Relaxed surfaces of WSI (F-43m)

Miller indices refer to the conventional cell with roughly a = 10.2 Å. A slab's termination, or an adsorbate's site, needn't be the most stable one. Unless it was free, the lattice is the bulk crystal's, which may come from another functional.

A (100) slab (12 I, 12 S and 12 W atoms), relaxed in r2SCAN+rVV10:
36
Lattice="7.1778 0 0 0 7.1778 0 0 0 27.5529" pbc="T T F"
I 3.589 1.72 6.962
I 3.589 5.458 6.962
S 0 1.856 7.182
S 0 5.322 7.182
W 1.378 0 7.65
W 5.8 0 7.65
W 0 1.383 9.543
W 0 5.795 9.543
S 1.899 0 9.918
S 5.279 0 9.918
I 1.82 3.589 9.851
I 5.357 3.589 9.851
S 3.589 1.69 12.449
I 0 1.785 12.429
I 0 5.393 12.429
S 3.589 5.487 12.449
W 2.222 3.589 12.794
W 4.955 3.589 12.794
W 3.589 2.222 14.759
W 3.589 4.955 14.759
I 1.785 0 15.124
I 5.393 0 15.124
S 1.69 3.589 15.104
S 5.487 3.589 15.104
S 0 1.899 17.635
S 0 5.279 17.635
I 3.589 1.82 17.702
I 3.589 5.357 17.702
W 1.383 0 18.01
W 5.795 0 18.01
W 0 1.378 19.903
W 0 5.8 19.903
S 1.856 0 20.371
S 5.322 0 20.371
I 1.72 3.589 20.591
I 5.458 3.589 20.591

A (210) slab (20 I, 20 S and 20 W atoms), relaxed in r2SCAN+rVV10:
60
Lattice="10.1509 0 0 -5.0755 11.3491 0 0 0 27.3907" pbc="T T F"
S -1.404 8.566 7.225
W 0.807 8.737 7.923
I -3.817 10.987 8.173
I -0.997 5.078 8.336
S 1.224 10.969 8.424
W -1.082 10.394 8.74
I 3.733 1.8 9.333
S 8.855 1.675 9.528
W -0.999 7.767 9.512
S 1.385 7.309 9.641
I 6.344 7.412 9.612
W 0.986 1.795 10.095
W 0.939 9.551 10.406
I 3.803 9.65 10.741
S 1.404 4.011 10.764
I 6.399 3.999 10.76
W -0.923 3.566 10.897
S -1.378 9.657 10.918
W 9.168 0.977 11.787
I 6.307 0.591 11.947
I -1.232 6.247 11.906
S 3.758 6.199 11.897
S 1.332 0.452 11.97
W 6.064 6.374 12.373
W 0.976 2.688 12.686
I 3.818 2.815 13.143
S 8.816 2.891 13.131
I 1.271 8.533 13.097
S -3.716 8.589 13.109
W 4.13 8.106 13.253
W 4.13 5.513 14.137
I 3.818 10.804 14.248
S 6.435 5.03 14.282
I 1.271 5.086 14.294
S -1.334 10.728 14.26
W 0.976 10.931 14.704
W 6.064 7.245 15.018
I 1.232 1.678 15.444
S 6.407 1.818 15.42
I -1.232 7.372 15.485
S 3.758 7.42 15.494
W 4.093 1.293 15.604
S -1.378 3.962 16.472
W -0.923 10.052 16.494
I -3.752 9.62 16.631
S 1.404 9.608 16.627
I 3.803 3.969 16.65
W 0.939 4.068 16.985
W 6.062 0.475 17.296
S 1.385 6.31 17.75
I 6.344 6.207 17.778
S 3.78 0.595 17.863
W -0.999 5.852 17.879
I 8.808 0.47 18.057
W -1.082 3.225 18.65
S 1.224 2.65 18.967
I -0.997 8.541 19.055
I 6.334 2.632 19.218
W 0.807 4.882 19.467
S -1.404 5.053 20.165

A (100) slab (16 I, 16 S and 16 W atoms), relaxed in r2SCAN+rVV10 with the first 16 atoms held:
48
Lattice="7.1778 0 0 0 7.1778 0 0 0 32.6284" pbc="T T F"
W 2.22 3.589 12.809
W 4.957 3.589 12.809
W 3.589 2.22 14.744
W 3.589 4.957 14.744
I 1.801 0 15.05
I 5.376 0 15.05
S 1.707 3.589 15.107
S 5.471 3.589 15.107
S 0 1.882 17.521
S 0 5.295 17.521
I 3.589 1.787 17.578
I 3.589 5.39 17.578
W 1.368 0 17.884
W 5.809 0 17.884
W 0 1.368 19.82
W 0 5.809 19.82
I 3.589 1.72 6.966
I 3.589 5.458 6.966
S 0 1.855 7.184
S 0 5.322 7.184
W 1.378 0 7.653
W 5.8 0 7.653
W 0 1.384 9.545
W 0 5.794 9.545
S 1.898 0 9.922
S 5.28 0 9.922
I 1.82 3.589 9.851
I 5.358 3.589 9.851
S 3.589 1.7 12.431
I 0 1.789 12.428
I 0 5.389 12.428
S 3.589 5.477 12.431
S 1.889 0 20.197
S 5.289 0 20.197
I 1.8 3.589 20.2
I 5.378 3.589 20.2
S 3.589 1.691 22.706
S 3.589 5.487 22.706
I 0 1.769 22.777
I 0 5.409 22.777
W 2.205 3.589 23.083
W 4.973 3.589 23.083
W 3.589 2.211 24.975
W 3.589 4.967 24.975
S 1.734 3.589 25.444
S 5.444 3.589 25.444
I 1.869 0 25.662
I 5.309 0 25.662
